Relaxed structures: MgZnSn

In MgZnSn, every Mg atom was replaced by Al, Ag or Cd. Each began in the structure of MgZnSn, and the atoms and the lattice relaxed within its symmetry.

MgZnSn (P63mc), relaxed in AM05 (VASP):
{"group": "P6_3mc", "cell": {"a": 4.498, "c": 7.165}, "sites": [["Mg", "2a", 0, 0, 0.4911], ["Sn", "2b", "1/3", "2/3", 0.7629], ["Zn", "2b", "1/3", "2/3", 0.153]]}

MgZnSn (P63mc), relaxed in r2SCAN (our DFT code):
{"group": "P6_3mc", "cell": {"a": 4.465, "c": 7.341}, "sites": [["Mg", "2a", 0, 0, 0.4941], ["Sn", "2b", "1/3", "2/3", 0.7656], ["Zn", "2b", "1/3", "2/3", 0.1473]]}

MgZnSn (P63mc), relaxed in LDA (CP2K):
{"group": "P6_3mc", "cell": {"a": 4.421, "c": 7.285}, "sites": [["Mg", "2a", 0, 0, 0.4901], ["Sn", "2b", "1/3", "2/3", 0.7667], ["Zn", "2b", "1/3", "2/3", 0.1502]]}

AlZnSn (P63mc), relaxed in AM05 (VASP):
{"group": "P6_3mc", "cell": {"a": 4.316, "c": 7.731}, "sites": [["Al", "2a", 0, 0, 0.011], ["Sn", "2b", "1/3", "2/3", 0.7706], ["Zn", "2b", "1/3", "2/3", 0.1254]]}

AlZnSn (P63mc), relaxed in r2SCAN (our DFT code):
{"group": "P6_3mc", "cell": {"a": 4.335, "c": 7.856}, "sites": [["Al", "2a", 0, 0, 0.022], ["Sn", "2b", "1/3", "2/3", 0.7679], ["Zn", "2b", "1/3", "2/3", 0.1171]]}

AlZnSn (P63mc), relaxed in LDA (CP2K):
{"group": "P6_3mc", "cell": {"a": 4.264, "c": 7.708}, "sites": [["Al", "2a", 0, 0, 0.0128], ["Sn", "2b", "1/3", "2/3", 0.7709], ["Zn", "2b", "1/3", "2/3", 0.1233]]}

AgZnSn (P63mc), unstable to distortion according to a learned potential, relaxed in AM05 (VASP):
{"group": "P6_3mc", "cell": {"a": 4.538, "c": 7.598}, "sites": [["Ag", "2a", 0, 0, 0.1026], ["Sn", "2b", "1/3", "2/3", 0.7283], ["Zn", "2b", "1/3", "2/3", 0.0761]]}

AgZnSn (P63mc), unstable to distortion according to a learned potential, relaxed in r2SCAN (our DFT code):
{"group": "P6_3mc", "cell": {"a": 4.563, "c": 7.69}, "sites": [["Ag", "2a", 0, 0, 0.106], ["Sn", "2b", "1/3", "2/3", 0.7281], ["Zn", "2b", "1/3", "2/3", 0.0729]]}

AgZnSn (P63mc), unstable to distortion according to a learned potential, relaxed in LDA (CP2K):
{"group": "P6_3mc", "cell": {"a": 4.483, "c": 7.48}, "sites": [["Ag", "2a", 0, 0, 0.0985], ["Sn", "2b", "1/3", "2/3", 0.7308], ["Zn", "2b", "1/3", "2/3", 0.0777]]}

CdZnSn (P63mc), unstable to distortion according to a learned potential, relaxed in AM05 (VASP):
{"group": "P6_3mc", "cell": {"a": 4.452, "c": 7.74}, "sites": [["Cd", "2a", 0, 0, 0.4969], ["Sn", "2b", "1/3", "2/3", 0.7705], ["Zn", "2b", "1/3", "2/3", 0.1396]]}

CdZnSn (P63mc), unstable to distortion according to a learned potential, relaxed in r2SCAN (our DFT code):
{"group": "P6_3mc", "cell": {"a": 4.459, "c": 7.879}, "sites": [["Cd", "2a", 0, 0, 0.4986], ["Sn", "2b", "1/3", "2/3", 0.7713], ["Zn", "2b", "1/3", "2/3", 0.1371]]}

CdZnSn (P63mc), unstable to distortion according to a learned potential, relaxed in LDA (CP2K):
{"group": "P6_3mc", "cell": {"a": 4.339, "c": 7.94}, "sites": [["Cd", "2a", 0, 0, 0.4987], ["Sn", "2b", "1/3", "2/3", 0.7743], ["Zn", "2b", "1/3", "2/3", 0.134]]}

CdZnSn (P63mc), held on the lattice of MgZnSn, relaxed in PBEsol (our DFT code):
{"group": "P6_3mc", "cell": {"a": 4.476, "c": 7.213}, "sites": [["Cd", "2a", 0, 0, 0.4954], ["Sn", "2b", "1/3", "2/3", 0.7657], ["Zn", "2b", "1/3", "2/3", 0.146]]}

CdZnSn (P63mc), held on the lattice of MgZnSn, relaxed in AM05 (VASP):
{"group": "P6_3mc", "cell": {"a": 4.499, "c": 7.16}, "sites": [["Cd", "2a", 0, 0, 0.4947], ["Sn", "2b", "1/3", "2/3", 0.7644], ["Zn", "2b", "1/3", "2/3", 0.1479]]}

CdZnSn (P63mc), held on the lattice of MgZnSn, relaxed in r2SCAN (our DFT code):
{"group": "P6_3mc", "cell": {"a": 4.465, "c": 7.341}, "sites": [["Cd", "2a", 0, 0, 0.4973], ["Sn", "2b", "1/3", "2/3", 0.7671], ["Zn", "2b", "1/3", "2/3", 0.1426]]}

CdZnSn (P63mc), held on the lattice of MgZnSn, relaxed in LDA (CP2K):
{"group": "P6_3mc", "cell": {"a": 4.42, "c": 7.287}, "sites": [["Cd", "2a", 0, 0, 0.0008], ["Sn", "2b", "1/3", "2/3", 0.7665], ["Zn", "2b", "1/3", "2/3", 0.1396]]}
